Relaxed structures: amorphous SiO2/HfO2 with an oxide layer of 75% P and 25% Mg

Each slab has the added oxide between SiO2 below and HfO2 above. Learned potentials melted, quenched and relaxed it. DFT then relaxed only its middle, for up to 12 steps.

A slab (Hf24Mg2O113P6Si24), relaxed in r2SCAN:
169
Lattice="10.5 0 0 0 10.5 0 0 0 30" pbc="T T F"
O 3.56 4.599 5.283
O 1.228 3.155 5.486
O 6.222 5.467 5.537
O 5.62 2.829 5.609
O 1.014 5.761 5.636
O 0.452 0.403 5.88
Si 5.069 4.354 5.93
Si 2.032 4.522 5.935
O 6.392 0.08 5.994
O 8.871 6.285 5.951
O 6.923 8.059 6.059
O 0.21 8.219 6.141
Si 7.275 6.494 6.292
Si 0.953 1.858 6.447
Si 10.4 6.647 6.437
Si 6.131 1.59 6.561
Si 10.399 9.663 6.813
Si 7.186 9.444 6.873
O 8.786 9.761 6.984
O 2.431 1.623 7.056
O 7.603 1.926 7.12
O 10.278 2.245 7.501
O 4.848 4.446 7.536
O 2.263 4.556 7.547
O 5.017 1.381 7.715
O 8.531 4.134 7.876
O 7.056 6.276 7.884
Si 8.781 2.547 8.008
O 0.083 6.417 8.047
Si 3.51 1.493 8.249
O 0.661 9.747 8.259
O 6.623 9.384 8.408
Si 3.548 4.322 8.506
Si 7.683 5.137 8.815
O 3.064 0.186 9.058
O 3.448 2.837 9.153
O 8.629 2.058 9.521
Si 1.545 10.276 9.524
Si 10.302 6.008 9.577
O 3.636 5.322 9.749
O 6.641 4.364 9.754
O 8.708 5.871 9.806
Si 6.369 9.555 9.962
O 0.496 4.623 10.079
O 0.818 1.075 10.187
O 6.867 0.429 10.545
O 0.199 7.178 10.602
O 1.736 9.212 10.687
Si 8.006 1.548 10.911
O 5.753 8.496 10.866
Si 6.497 4.108 11.358
Si 3.756 5.022 11.383
O 4.948 3.923 11.638
Si 0.88 4.268 11.643
O 9.176 0.825 11.742
Si 0.256 1.266 11.71
O 7.326 2.757 11.713
O 2.453 4.156 11.805
O 0.253 2.839 12.079
O 7.082 5.368 12.188
O 3.967 6.346 12.165
Si 10.49 7.039 12.209
Si 1.851 9.351 12.322
Mg 4.649 8.035 12.448
O 0.292 5.476 12.571
O 8.919 7.286 12.583
O 1.093 0.298 12.704
O 3.325 9.314 12.814
O 0.887 8.157 12.915
Si 7.742 6.396 13.202
O 6.6 7.465 13.767
O 8.408 5.536 14.419
O 5.551 9.661 14.681
Si 6.673 8.533 15.015
O 8.142 9.199 15.027
O 3.458 0.443 15.224
O 5.656 1.667 15.295
P 4.903 0.367 15.532
O 10.068 4.017 15.483
O 10.38 10.037 15.617
Mg 1.626 0.306 15.683
O 7.61 3.519 15.666
P 8.601 4.636 15.655
O 3.212 7.457 15.788
P 8.966 10.045 16.095
O 8.305 0.919 16.21
O 0.967 2.072 16.229
O 6.449 7.783 16.42
P 0.543 3.433 16.627
O 5.444 5.452 16.741
O 1.725 4.41 16.79
O 8.638 5.538 16.857
Hf 6.783 2.122 17.03
O 5.296 10.493 16.991
P 3.048 7.896 17.166
P 5.811 6.708 17.371
O 8.786 9.311 17.432
O 2.567 9.356 17.36
O 10.298 3.591 17.993
O 4.569 7.582 18
O 2.272 7.064 18.232
O 7.445 3.512 18.352
O 5.293 2.33 18.519
O 6.843 6.565 18.562
O 7.261 0.909 18.728
Hf 1.638 5.048 18.723
O 0.002 0.953 18.831
Hf 8.589 5.019 18.887
O 10.376 6.041 18.926
O 3.206 1.26 18.967
Hf 5.039 0.188 19.068
Hf 8.916 10.228 19.256
Hf 1.849 10.353 19.277
O 3.543 5.041 19.37
O 0.366 8.967 19.393
O 6.213 9.161 19.59
O 3.436 9.184 19.892
Hf 3.944 3.064 20.004
O 1.664 3.475 20.005
Hf 7.022 2.48 20.244
Hf 3.514 7.178 20.188
Hf 0.026 2.327 20.352
O 8.909 3.602 20.351
Hf 10.322 7.416 20.405
Hf 6.946 7.618 20.42
O 8.685 8.721 20.544
O 5.604 3.785 20.69
O 8.552 6.223 20.683
O 5.335 1.146 20.8
O 8.748 1.073 20.836
O 1.692 6.478 20.783
O 1.465 0.874 20.93
O 5.25 6.603 20.868
O 3.467 2.268 22.483
O 6.969 2.271 22.48
O 10.461 2.274 22.484
O 3.483 7.517 22.476
O 6.976 7.52 22.476
O 10.469 7.522 22.482
O 3.475 4.99 22.675
O 6.975 4.992 22.678
O 10.475 4.995 22.686
O 3.471 10.242 22.672
O 6.976 10.245 22.671
O 10.473 10.244 22.674
Hf 1.722 0.858 22.965
Hf 5.223 0.859 22.96
Hf 8.723 0.863 22.963
Hf 1.727 6.105 22.965
Hf 5.227 6.108 22.962
Hf 8.723 6.111 22.968
Hf 3.473 3.521 24.068
Hf 6.972 3.522 24.068
Hf 10.47 3.522 24.072
Hf 3.477 8.77 24.061
Hf 6.976 8.773 24.06
Hf 10.474 8.774 24.066
O 1.717 2.226 24.438
O 5.222 2.228 24.435
O 8.716 2.229 24.441
O 1.732 7.476 24.432
O 5.23 7.478 24.433
O 8.72 7.481 24.44
O 1.727 4.668 24.498
O 5.221 4.671 24.494
O 8.722 4.673 24.497
O 1.725 9.917 24.491
O 5.224 9.921 24.485
O 8.726 9.923 24.488

A slab (Hf24Mg2O113P6Si24), relaxed in r2SCAN:
169
Lattice="10.5 0 0 0 10.5 0 0 0 30" pbc="T T F"
O 8.038 7.598 5.332
O 1.297 8.131 5.417
O 9.515 9.741 5.354
O 1.614 5.299 5.534
O 1.598 0.231 5.582
O 8.597 4.931 5.717
O 2.584 2.646 5.831
O 6.602 9.758 5.811
Si 0.568 9.525 5.915
Si 8.099 9.102 5.961
O 4.185 0.449 6.292
O 0.085 3.268 6.329
Si 1.607 3.85 6.339
Si 8.619 6.443 6.295
Si 1.216 6.733 6.258
Si 2.69 1.112 6.414
O 10.165 6.702 6.697
Si 9.147 3.828 6.793
O 7.977 2.748 6.959
Si 5.559 10.349 6.95
O 0.426 9.484 7.541
O 2.138 6.81 7.593
O 8.351 9.051 7.573
O 6.371 1.012 7.697
O 7.773 6.522 7.668
O 2.039 4.202 7.858
O 2.243 1.185 7.984
O 9.152 0.88 8.159
Si 7.746 1.691 8.154
O 5.19 9.317 8.182
O 9.245 4.48 8.301
Si 9.56 9.828 8.329
Si 2.451 5.575 8.605
Si 8.066 5.465 8.849
O 6.657 4.666 8.928
O 4.051 5.562 8.851
Si 2.601 0.94 9.538
O 4.203 0.721 9.713
O 7.507 2.027 9.734
Si 5.012 9.804 9.713
Si 5.277 4.97 9.753
O 1.454 5.757 9.838
O 9.718 9.478 9.891
O 1.971 10.013 10.104
O 8.495 6.215 10.191
O 2.187 2.301 10.333
O 6.477 10.091 10.316
O 4.861 3.55 10.408
O 4.18 8.74 10.617
Si 7.122 0.958 10.909
O 5.576 5.978 11.019
Si 2.68 8.978 11.213
Si 1.349 5.993 11.421
Si 9.4 9.678 11.474
O 2.068 7.49 11.592
O 8.432 0.452 11.692
Si 8.838 6.672 11.705
O 6.07 1.641 11.909
Si 2.238 2.921 11.851
Si 5.155 2.956 11.898
O 8.767 8.265 11.926
O 1.912 4.534 11.99
O 10.342 6.129 11.995
O 0.162 9.981 12.43
O 3.7 2.678 12.521
Si 6.129 5.638 12.518
O 2.703 9.947 12.531
O 1.273 1.884 12.642
O 7.677 6.056 12.656
O 5.966 4.056 12.76
Si 1.412 0.31 13.033
O 5.175 6.376 13.64
O 1.552 0.299 14.649
O 3.15 5.728 14.973
P 4.708 6.113 15.114
O 10.37 2.063 15.215
O 9.128 5.653 15.4
O 5.386 4.893 15.673
P 0.748 0.971 15.824
O 4.828 7.362 15.913
O 7.764 3.36 15.961
O 1.218 4.558 16.063
O 1.41 7.108 16.132
Hf 9.647 3.73 16.185
P 2.098 5.767 16.206
O 10.485 10.313 16.434
P 8.831 6.363 16.716
O 1.747 1.58 16.795
O 9.415 7.756 16.804
Hf 6.133 3.524 17.048
O 4.447 2.527 17.122
O 7.384 6.321 17.231
Hf 0.707 8.639 17.431
O 2.981 5.719 17.497
Mg 4.188 7.593 17.715
O 2.713 8.937 17.659
O 9.613 2.484 17.794
O 9.451 5.326 17.78
O 7.15 2.129 18.282
Hf 2.935 2.283 18.297
O 6.195 4.506 18.827
P 8.536 2.267 18.865
O 0.67 7.556 19.105
O 6.742 9.941 19.058
O 0.863 10.285 19.051
O 1.291 3.896 19.169
O 5.877 7.546 19.161
Hf 7.822 5.678 19.304
O 3.584 0.784 19.35
O 8.281 7.763 19.413
O 3.784 3.648 19.556
Hf 2.67 5.401 19.648
O 3.348 7.363 19.592
P 6.993 8.592 19.63
Hf 2.687 9.426 19.638
O 8.916 1.128 19.782
O 8.638 3.575 19.757
Mg 5.411 0.453 20.417
O 9.383 5.721 20.636
Hf 0.055 3.973 20.721
Hf 5.437 3.966 20.718
Hf 10.455 0.256 20.775
Hf 10.272 7.525 20.881
O 4.292 9.332 20.893
O 6.1 2.164 21.13
O 4.117 5.53 21.088
O 6.683 5.623 21.104
Hf 4.838 7.433 21.068
O 0.757 2.129 21.212
O 1.335 5.608 21.169
O 6.699 8.647 21.155
O 1.425 9.086 21.23
O 9.376 9.202 21.157
O 3.075 0.367 22.816
O 8.326 0.367 22.82
O 3.073 3.867 22.818
O 8.325 3.867 22.822
O 3.075 7.367 22.814
O 8.327 7.366 22.82
O 0.547 0.367 23.008
O 5.797 0.367 23.012
O 0.545 3.868 23.012
O 5.795 3.865 23.012
O 0.546 7.368 23.012
O 5.799 7.366 23.011
Hf 1.661 2.118 23.299
Hf 6.913 2.117 23.304
Hf 1.661 5.619 23.299
Hf 6.912 5.615 23.302
Hf 1.662 9.117 23.297
Hf 6.913 9.117 23.302
Hf 4.325 0.365 24.402
Hf 9.578 0.366 24.403
Hf 4.324 3.865 24.402
Hf 9.575 3.866 24.406
Hf 4.326 7.366 24.399
Hf 9.576 7.367 24.404
O 0.223 2.115 24.826
O 3.03 2.119 24.774
O 5.472 2.116 24.829
O 8.282 2.119 24.779
O 0.223 5.617 24.827
O 3.029 5.621 24.773
O 5.47 5.615 24.824
O 8.28 5.618 24.778
O 0.224 9.117 24.825
O 3.031 9.12 24.772
O 5.472 9.115 24.825
O 8.281 9.119 24.777

A slab (Hf24Mg2O113P6Si24), relaxed in r2SCAN:
169
Lattice="10.5 0 0 0 10.5 0 0 0 30" pbc="T T F"
O 3.55 8.438 5.342
O 6.117 7.909 5.404
O 0.806 8.001 5.536
O 8.722 7.001 5.574
O 2.307 5.9 5.783
O 5.354 0.035 6.001
O 6.654 5.325 6.044
Si 2.321 7.546 5.964
Si 4.986 8.916 6.029
Si 7.18 6.887 6.134
O 6.625 2.439 6.406
Si 10.06 7.42 6.44
Si 6.469 0.862 6.926
O 7.717 10.283 6.87
O 0.992 3.598 6.977
Si 6.401 3.985 6.987
Si 1.484 5.181 7.032
O 0.138 6.085 7.201
O 9.618 8.591 7.492
O 4.889 4.062 7.556
O 7.299 7.582 7.62
O 2.421 7.739 7.579
O 4.834 8.659 7.635
Si 8.091 9.01 7.857
O 7.447 4.266 8.186
Si 1.266 2.675 8.312
O 2.571 5.163 8.257
O 0.709 1.144 8.424
Si 3.432 8.661 8.429
O 2.777 10.134 8.422
O 2.889 2.609 8.503
O 6.251 1.048 8.551
Si 3.678 4.028 8.623
O 7.974 9.651 9.315
Si 1.571 0.161 9.415
Si 6.602 10.426 9.727
O 0.859 3.339 9.776
Si 7.871 4.449 9.778
O 3.422 8.101 9.937
O 4.128 4.461 10.086
O 5.695 9.128 10.08
O 8.421 3.002 10.31
O 9.014 5.523 10.352
O 0.516 9.833 10.367
O 2.251 1.132 10.541
O 6.585 4.846 10.646
O 6.703 0.835 11.026
Si 1.409 2.421 11.014
Si 4.646 8.275 10.991
Si 5.106 5.12 11.191
O 4.981 6.732 11.421
O 10.435 1.702 11.497
Si 9.101 2.714 11.749
Si 10.423 10.383 11.83
Si 9.607 5.564 11.905
O 8.809 10.183 11.931
O 2.314 3.187 12.065
O 0.549 6.249 12.163
O 4.35 9.275 12.207
O 9.828 4.002 12.327
Si 7.518 0.551 12.402
O 4.768 4.192 12.487
O 4.371 1.526 12.563
O 8.137 2.002 12.809
Si 3.743 2.975 12.835
O 8.473 6.062 12.972
Si 4.757 0.037 13.139
O 0.751 10.384 13.123
O 6.383 0.002 13.408
Si 1.338 6.574 13.585
O 9.315 8.261 13.72
O 2.587 5.447 13.799
O 1.826 8.002 13.846
P 8.312 7.225 14.062
O 6.836 7.427 14.187
O 3.273 3.157 14.412
O 3.842 10.385 14.425
O 0.367 5.944 14.768
Mg 0.614 9.325 14.778
P 2.996 4.575 15.002
O 4.457 5.1 15.372
O 5.982 2.972 15.508
O 8.754 6.671 15.544
O 9.417 10.015 15.758
Mg 5.879 7.448 15.976
P 3.717 10.075 15.96
P 5.609 4.265 16.14
P 10.251 6.57 16.051
O 2.143 4.565 16.197
O 2.203 9.876 16.187
O 6.63 5.366 16.342
O 4.447 8.789 16.257
O 7.437 0.824 16.44
O 0.4 7.889 16.43
O 7.225 8.8 16.539
O 4.342 0.852 16.58
P 8.208 10.003 16.608
O 10.313 5.621 17.214
Hf 6.013 1.692 17.527
O 5.119 3.89 17.574
O 5.476 6.939 18.135
O 2.455 6.761 18.237
O 8.461 9.878 18.162
O 0.173 3.073 18.285
O 7.58 3.271 18.328
Hf 1.651 8.745 18.27
O 0.423 10.424 18.335
O 2.699 3.221 18.406
Hf 1.449 4.843 18.377
O 8.019 6.782 18.455
O 5.895 10.333 18.459
Hf 6.778 5.156 18.603
O 2.918 10.362 18.553
Hf 6.767 8.523 18.722
Hf 1.49 1.55 18.839
O 5.222 1.879 19.443
O 0.093 8.273 19.522
Hf 9.182 3.143 19.715
Hf 3.986 6.858 19.715
O 0.049 5.111 19.804
Hf 4.048 3.425 19.883
O 5.277 5.075 19.945
Hf 9.399 6.73 19.898
Hf 9.496 10.314 19.857
Hf 4.363 10.413 19.86
O 5.26 8.527 20.106
O 8.151 1.407 20.233
O 2.721 5.088 20.212
O 2.723 8.476 20.191
O 0.127 1.531 20.277
O 8.033 4.965 20.278
O 8.084 8.597 20.333
O 2.874 1.592 20.382
O 3.94 3.287 21.944
O 9.189 3.284 21.942
O 3.941 6.776 21.942
O 9.189 6.781 21.942
O 3.943 10.276 21.938
O 9.195 10.278 21.941
O 1.41 3.279 22.133
O 6.66 3.281 22.136
O 1.411 6.778 22.133
O 6.661 6.779 22.138
O 1.415 10.279 22.14
O 6.666 10.277 22.13
Hf 2.527 1.531 22.423
Hf 7.778 1.531 22.418
Hf 2.53 5.03 22.424
Hf 7.779 5.03 22.424
Hf 2.53 8.528 22.42
Hf 7.781 8.528 22.424
Hf 5.192 3.279 23.529
Hf 10.441 3.279 23.527
Hf 5.192 6.777 23.53
Hf 10.443 6.779 23.527
Hf 5.195 10.277 23.522
Hf 10.442 10.278 23.529
O 3.895 1.532 23.893
O 6.337 1.526 23.943
O 9.143 1.533 23.895
O 3.896 5.036 23.903
O 9.147 5.036 23.9
O 1.092 8.527 23.95
O 3.899 8.53 23.892
O 9.149 8.531 23.899
O 1.086 1.531 23.951
O 1.09 5.027 23.95
O 6.34 5.026 23.954
O 6.342 8.531 23.95

A slab (Hf24Mg2O113P6Si24), relaxed in r2SCAN:
169
Lattice="10.5 0 0 0 10.5 0 0 0 30" pbc="T T F"
O 10.174 3.996 5.337
O 0.719 6.55 5.404
O 10.313 9.225 5.497
O 7.575 3.194 5.638
O 9.475 1.37 5.728
O 2.319 4.42 5.715
O 6.128 1.006 5.814
Si 9.132 2.937 6.045
O 4.923 3.544 5.989
Si 0.816 5 5.969
Si 0.765 8.012 6.108
O 2.261 8.677 6.168
Si 6.217 2.586 6.316
O 4.152 6.164 6.257
Si 10.264 0.127 6.381
O 5.412 8.695 6.391
Si 3.755 4.588 6.488
O 3.888 0.28 6.568
O 1.303 0.606 6.597
Si 5.433 10.312 6.709
Si 2.505 10.096 6.97
Si 4.936 7.294 7.134
O 9.269 3.171 7.649
O 0.504 5.069 7.567
O 6.242 6.45 7.581
O 0.287 7.834 7.652
O 9.679 10.195 7.844
O 6.409 2.52 7.941
O 8.171 8.088 8.002
O 3.454 4.271 8.051
O 6.099 10.469 8.192
Si 9.75 4.507 8.434
O 4.032 7.667 8.438
Si 9.619 8.668 8.402
O 8.523 5.543 8.56
Si 7.463 6.754 8.574
O 2.544 9.824 8.562
Si 6.594 1.3 9.002
Si 3.303 8.709 9.454
O 8.098 1.195 9.646
Si 3.182 4.118 9.618
O 10.225 4.154 9.922
O 2.088 2.906 9.954
O 6.849 7.064 10.021
O 9.802 8.427 9.97
O 5.674 1.544 10.303
O 4.66 4.062 10.329
O 2.506 5.392 10.375
O 2.207 8.072 10.448
O 4.428 9.417 10.378
Si 0.689 3.2 10.809
Si 8.8 1.127 11.119
O 10.22 1.919 11.17
Si 9.499 8.629 11.546
Si 6.843 7.072 11.634
O 8.908 10.127 11.657
Si 5.964 1.572 11.886
Si 5.102 4.447 11.854
Si 2.292 5.22 11.998
O 6.293 5.555 11.994
Si 4.674 9.309 11.979
O 1.186 4.021 12.132
O 8.367 7.546 12.055
Si 1.935 8.121 12.063
O 7.625 1.695 12.175
O 5.801 8.165 12.21
O 0.418 8.635 12.305
O 5.272 0.25 12.495
O 5.633 3.042 12.503
O 3.749 4.856 12.639
O 1.859 6.608 12.645
O 3.258 8.882 12.651
Mg 7.569 2.725 14.02
O 9.106 3.866 14.036
O 1.7 10.399 14.28
O 9.586 6.279 14.638
O 6.481 6.616 14.75
O 5.858 1.952 14.869
O 2.03 2.271 15.218
P 9.427 4.815 15.159
P 1.496 0.871 15.347
O 4.104 7.106 15.713
O 8.64 9.086 15.662
O 8.041 1.916 15.843
O 0.039 0.938 15.904
Hf 8.359 7.221 15.946
P 5.584 6.557 15.955
O 0.136 4.451 16.068
P 6.525 1.646 16.177
O 8.282 4.967 16.207
Mg 2.001 3.566 16.626
O 5.498 5.23 16.686
O 6.556 0.229 16.792
Hf 8.947 0.19 16.751
O 2.232 0.255 16.755
O 2.702 5.367 16.853
P 3.012 6.827 16.909
O 6.305 7.588 16.91
O 1.841 7.771 16.91
O 6.027 2.49 17.374
O 9.545 6.856 17.547
O 3.328 2.346 17.748
P 2.981 0.909 17.93
Hf 10.006 4.829 18.127
O 0.771 3.213 18.221
O 3.867 7.158 18.178
O 9.883 9.611 18.221
O 4.171 10.427 18.229
O 8.287 1.074 18.544
Hf 6.291 4.373 18.493
O 8.325 3.866 18.578
Hf 0.434 7.908 18.707
O 0.997 5.971 19.046
O 7.204 6.11 19.027
Hf 5.91 7.481 18.977
Hf 6.147 0.878 19.066
O 6.935 9.215 19.208
O 2.138 0.744 19.274
O 4.819 5.333 19.626
O 6.39 2.854 19.791
O 2.091 8.158 19.913
Hf 2.963 6.062 20.031
Hf 8.757 9.897 20.015
Hf 8.448 2.509 20.112
Hf 1.242 2.739 20.069
Hf 3.411 9.643 20.164
O 10.1 3.917 20.414
O 2.425 4.223 20.371
O 9.865 8.181 20.414
O 4.744 0.659 20.544
O 10.093 1.099 20.524
O 4.655 8.038 20.51
O 7.396 0.795 20.72
O 3.461 2.666 22.174
O 8.711 2.668 22.179
O 3.452 6.152 22.177
O 8.702 6.152 22.179
O 3.459 9.656 22.176
O 8.711 9.656 22.177
O 0.735 2.658 22.369
O 5.986 2.661 22.371
O 0.729 6.154 22.373
O 5.978 6.16 22.378
O 0.735 9.653 22.365
O 5.981 9.657 22.372
Hf 4.87 0.911 22.66
Hf 10.122 0.905 22.659
Hf 4.865 4.409 22.664
Hf 10.112 4.405 22.664
Hf 4.865 7.907 22.664
Hf 10.117 7.903 22.661
Hf 2.202 2.657 23.757
Hf 7.453 2.66 23.761
Hf 2.197 6.153 23.761
Hf 7.449 6.158 23.764
Hf 2.201 9.653 23.756
Hf 7.451 9.657 23.759
O 3.493 0.909 24.125
O 8.745 0.91 24.125
O 3.489 4.406 24.135
O 8.739 4.409 24.14
O 3.489 7.905 24.132
O 8.741 7.905 24.13
O 1.054 0.903 24.184
O 6.305 0.909 24.187
O 1.047 4.404 24.191
O 6.298 4.409 24.193
O 1.05 7.906 24.189
O 6.3 7.912 24.194

A slab (Hf24Mg2O113P6Si24), relaxed in r2SCAN:
169
Lattice="10.5 0 0 0 10.5 0 0 0 30" pbc="T T F"
O 3.506 0.895 5.261
O 6.03 0.002 5.388
O 0.724 1.404 5.411
O 8.492 1.073 5.489
O 3.828 8.836 5.7
Si 4.524 10.298 5.924
Si 2.151 1.126 6.144
Si 7.138 0.727 6.333
Si 9.848 1.529 6.268
O 7.426 4.479 6.317
O 1.508 7.546 6.261
O 4.62 3.964 6.373
O 1.972 4.996 6.47
O 9.909 5.659 6.551
O 9.697 3.078 6.675
Si 2.565 8.672 6.744
O 6.497 2.115 6.904
Si 0.924 6.165 6.935
O 1.912 10.171 6.865
O 2.488 2.455 7.039
Si 6.124 3.7 6.976
Si 3.104 3.962 7.04
Si 8.919 4.444 7.023
O 7.571 10.186 7.517
O 4.598 0.019 7.562
O 9.974 0.565 7.581
O 3.237 8.404 8.218
Si 8.942 10.105 8.399
O 6.092 4.233 8.519
O 3.309 4.565 8.505
O 0.801 6.593 8.504
O 8.658 4.427 8.641
O 9.435 8.549 8.634
Si 4.135 9.627 8.847
O 5.614 8.9 9.129
Si 7.27 4.981 9.363
Si 10.469 7.586 9.494
O 6.87 6.553 9.622
O 8.653 0.217 9.869
Si 3.178 5.002 10.069
O 2.95 6.59 10.34
Si 6.226 7.947 10.28
O 3.48 9.624 10.323
O 0.883 8.569 10.393
O 9.779 6.522 10.529
O 2.022 4.066 10.752
O 7.215 4.231 10.798
O 4.556 4.573 10.853
Si 3.397 8.054 11.051
O 7.371 8.749 11.088
O 4.987 7.687 11.325
Si 8.373 10.005 11.312
Si 5.834 4.046 11.602
O 9.702 9.488 11.979
O 5.791 2.511 12.116
Si 9.992 6.182 12.11
Si 0.769 8.808 12.071
O 7.705 0.672 12.255
Si 1.616 3.897 12.329
O 2.432 8.373 12.284
O 0.252 4.78 12.487
O 8.478 5.903 12.628
O 1.078 2.307 12.728
O 0.222 7.415 12.823
O 1.159 10.316 12.948
Si 6.993 1.865 13.01
O 6.104 4.938 13.01
O 2.81 4.163 13.286
O 8.036 3.179 13.364
Si 7.693 4.84 13.506
P 1.117 1.111 13.697
Mg 4.345 4.774 14.129
O 6.452 1.452 14.474
O 10.203 1.33 14.553
O 2.205 1.115 14.753
O 3.664 6.453 14.835
O 8.199 5.041 15.021
Mg 9.114 3.083 15.177
O 5.311 3.686 15.331
O 8.47 10.034 15.331
Si 6.17 2.453 15.739
P 9.689 0.187 15.771
O 0.486 9.877 15.905
P 3 6.398 16.151
O 2.12 5.171 16.43
O 7.601 2.721 16.483
O 2.248 7.66 16.59
O 4.133 9.883 16.611
Hf 2.155 0.226 16.703
O 9.944 3.976 16.744
O 5.339 1.566 16.894
Hf 8.66 5.662 16.919
O 9.593 1.118 17.011
O 6.621 6.253 16.969
O 9.895 7.116 17.043
O 1.813 2.037 17.222
O 4.142 6.282 17.269
P 4.963 0.217 17.565
Hf 1.262 3.827 17.747
P 5.482 5.736 17.802
O 5.552 4.218 17.937
Hf 0.98 7.601 18.209
Hf 8.627 2.446 18.35
O 1.374 9.775 18.399
O 6.089 10.128 18.378
O 3.862 0.793 18.555
O 8.176 4.698 18.711
O 0.466 5.627 18.793
O 3.105 3.977 18.954
O 7.613 7.391 19.1
O 6.779 2.144 19.23
O 10.405 3.105 19.206
Hf 4.821 2.821 19.272
O 5.394 6.223 19.285
O 2.482 6.98 19.52
O 10.013 8.415 19.52
O 8.87 0.841 19.73
P 8.667 7.896 20.041
Hf 0.333 0.084 20.101
O 1.815 1.281 20.319
Hf 7.113 5.42 20.334
Hf 6.698 0.327 20.364
Hf 10.25 4.765 20.405
Hf 3.253 5.432 20.355
Hf 3.361 10.469 20.529
O 4.946 1.427 20.751
O 5.185 4.223 20.775
O 8.895 6.592 20.89
O 8.181 9.095 20.884
O 5.147 9.427 20.882
O 8.444 3.992 21.001
O 1.626 4.412 20.996
O 1.704 9.313 20.981
O 6.854 5.315 22.55
O 3.358 0.065 22.562
O 6.862 0.066 22.563
O 10.363 0.067 22.558
O 3.349 5.316 22.554
O 10.364 5.316 22.554
O 6.859 8.04 22.746
O 10.357 8.041 22.749
O 3.361 2.789 22.755
O 6.865 2.79 22.752
O 10.364 2.789 22.756
O 3.357 8.04 22.755
Hf 1.612 3.907 23.042
Hf 5.111 3.905 23.036
Hf 8.615 3.904 23.039
Hf 1.607 9.157 23.043
Hf 5.109 9.157 23.046
Hf 8.61 9.157 23.042
Hf 3.363 1.32 24.145
Hf 6.864 1.323 24.145
Hf 10.364 1.318 24.146
Hf 3.355 6.567 24.139
Hf 6.856 6.57 24.135
Hf 10.357 6.571 24.139
O 1.61 0.026 24.517
O 5.112 0.027 24.519
O 8.617 0.027 24.515
O 1.608 5.277 24.516
O 5.104 5.276 24.505
O 8.608 5.279 24.506
O 1.614 2.469 24.573
O 5.115 2.469 24.565
O 8.613 2.47 24.572
O 1.604 7.72 24.569
O 5.109 7.717 24.567
O 8.605 7.719 24.566
